Relaxed surfaces of LaCu3O4 (Pm-3n)

Miller indices refer to the conventional cell with roughly a = 5.8 Å. A slab's termination, or an adsorbate's site, needn't be the most stable one. Unless it was free, the lattice is the bulk crystal's, which may come from another functional.

A (110) slab with Cl added as an adsorbate (1 Cl, 12 Cu, 4 La and 16 O atoms), relaxed in RPBE with the first 19 atoms held:
33
Lattice="5.8532 0 0 0 8.2799 0 0 0 23.9199" pbc="T T F"
O 1.438 4.36 6.721
O 1.488 8.06 6.721
Cu 1.463 6.21 6.787
Cu 2.823 1.016 7.233
Cu 0.103 3.124 7.233
O 4.39 2.07 7.705
La 5.812 0.067 8.507
O 1.463 2.07 8.458
La 2.968 4.073 8.507
O 1.463 6.21 8.863
O 4.39 6.21 8.933
Cu 0.02 5.146 9.781
Cu 2.906 7.274 9.781
Cu 1.463 2.07 10.528
O 1.392 0.144 10.674
O 4.318 0.144 10.746
O 1.535 3.996 10.674
O 4.461 3.996 10.746
Cu 4.39 2.07 10.892
Cu 2.961 5.135 11.609
Cu 5.842 7.255 11.626
O 1.487 6.198 12.409
O 4.402 6.175 12.565
La 2.897 0.043 12.92
O 4.08 2.24 12.964
La 0.044 4.007 12.987
O 1.409 1.892 13.626
Cu 0.01 0.828 14.309
Cu 2.929 3.119 14.255
Cu 4.362 6.147 14.638
O 4.357 4.297 14.695
O 4.445 7.993 14.71
Cl 1.537 4.282 15.565

A (110) slab with Cl added as an adsorbate (1 Cl, 12 Cu, 4 La and 16 O atoms), relaxed in RPBE with the first 19 atoms held:
33
Lattice="5.8532 0 0 0 8.2799 0 0 0 23.9199" pbc="T T F"
O 1.438 4.36 6.721
O 1.488 8.06 6.721
Cu 1.463 6.21 6.787
Cu 2.823 1.016 7.233
Cu 0.103 3.124 7.233
O 4.39 2.07 7.705
La 5.812 0.067 8.507
O 1.463 2.07 8.458
La 2.968 4.073 8.507
O 1.463 6.21 8.863
O 4.39 6.21 8.933
Cu 0.02 5.146 9.781
Cu 2.906 7.274 9.781
Cu 1.463 2.07 10.528
O 1.392 0.144 10.674
O 4.318 0.144 10.746
O 1.535 3.996 10.674
O 4.461 3.996 10.746
Cu 4.39 2.07 10.892
Cu 2.948 5.125 11.69
Cu 5.832 7.295 11.69
O 1.463 6.21 12.504
O 4.39 6.21 12.649
La 2.859 0.039 12.888
La 0.068 4.101 12.888
O 4.39 2.07 12.961
O 1.463 2.07 13.628
Cu 5.755 1.036 14.101
Cu 3.025 3.104 14.101
O 4.334 4.325 14.579
O 4.445 8.095 14.579
Cu 4.39 6.21 14.679
Cl 4.39 6.21 16.836

A (110) slab (12 Cu, 4 La and 16 O atoms), relaxed in RPBE with the first 19 atoms held:
32
Lattice="5.8532 0 0 0 8.2799 0 0 0 23.9199" pbc="T T F"
O 1.438 4.36 6.721
O 1.488 8.06 6.721
Cu 1.463 6.21 6.787
Cu 2.823 1.016 7.233
Cu 0.103 3.124 7.233
O 4.39 2.07 7.705
La 5.812 0.067 8.507
O 1.463 2.07 8.458
La 2.968 4.073 8.507
O 1.463 6.21 8.863
O 4.39 6.21 8.933
Cu 0.02 5.146 9.781
Cu 2.906 7.274 9.781
Cu 1.463 2.07 10.528
O 1.392 0.144 10.674
O 4.318 0.144 10.746
O 1.535 3.996 10.674
O 4.461 3.996 10.746
Cu 4.39 2.07 10.892
Cu 2.931 5.147 11.64
Cu 5.829 7.262 11.647
O 1.447 6.192 12.486
O 4.371 6.2 12.572
La 2.89 0.089 12.936
O 4.163 2.19 12.866
La 5.841 4.028 12.932
O 1.411 2.073 13.819
Cu 3.001 3.114 14.267
Cu 0.003 0.914 14.357
Cu 4.378 6.198 14.647
O 4.347 4.343 14.743
O 4.432 8.049 14.713
